Relaxed crystal structures

CsRa2Br5 (I4/mcm), relaxed in r2SCAN+rVV10:
{"group": "I4/mcm", "cell": {"a": 9.16, "c": 14.584}, "sites": [["Cs", "4a", 0, 0, 0.25], ["Ra", "8h", 0.1563, 0.6563, 0], ["Br", "4c", 0, 0, 0], ["Br", "16l", 0.1464, 0.6464, 0.3609]]}

RbRa2Br5 (I4/mcm), relaxed in r2SCAN+rVV10:
{"group": "I4/mcm", "cell": {"a": 9.153, "c": 14.045}, "sites": [["Rb", "4a", 0, 0, 0.25], ["Ra", "8h", 0.1552, 0.6552, 0], ["Br", "4c", 0, 0, 0], ["Br", "16l", 0.1477, 0.6477, 0.3563]]}

Cs2AcBr5 (Cmcm), relaxed in r2SCAN+rVV10:
{"group": "Cmcm", "cell": {"a": 15.166, "b": 8.979, "c": 9.803}, "sites": [["Ac", "4c", 0, 0.0935, 0.25], ["Cs", "8e", 0.3365, 0, 0], ["Br", "4c", 0, 0.4349, 0.25], ["Br", "8f", 0, 0.8108, 0.0604], ["Br", "8g", 0.1962, 0.1659, 0.25]]}

Tl2LaBr5 (Cmcm), relaxed in r2SCAN+rVV10:
{"group": "Cmcm", "cell": {"a": 13.349, "b": 8.712, "c": 9.443}, "sites": [["La", "4c", 0, 0.0941, 0.25], ["Tl", "8e", 0.3366, 0, 0], ["Br", "4c", 0, 0.4414, 0.25], ["Br", "8f", 0, 0.8099, 0.0603], ["Br", "8g", 0.2135, 0.1805, 0.25]]}

Cs2AcBr5 (C2/c), relaxed in r2SCAN+rVV10:
{"group": "C2/c", "cell": {"a": 15.234, "b": 9.013, "c": 9.708, "beta": 92.25}, "sites": [["Ac", "4e", 0, 0.0953, 0.25], ["Cs", "8f", 0.335, 0.0082, -0.0026], ["Br", "4e", 0, 0.4357, 0.25], ["Br", "8f", 0.0268, 0.8159, 0.0632], ["Br", "8f", 0.1954, 0.1681, 0.2425]]}
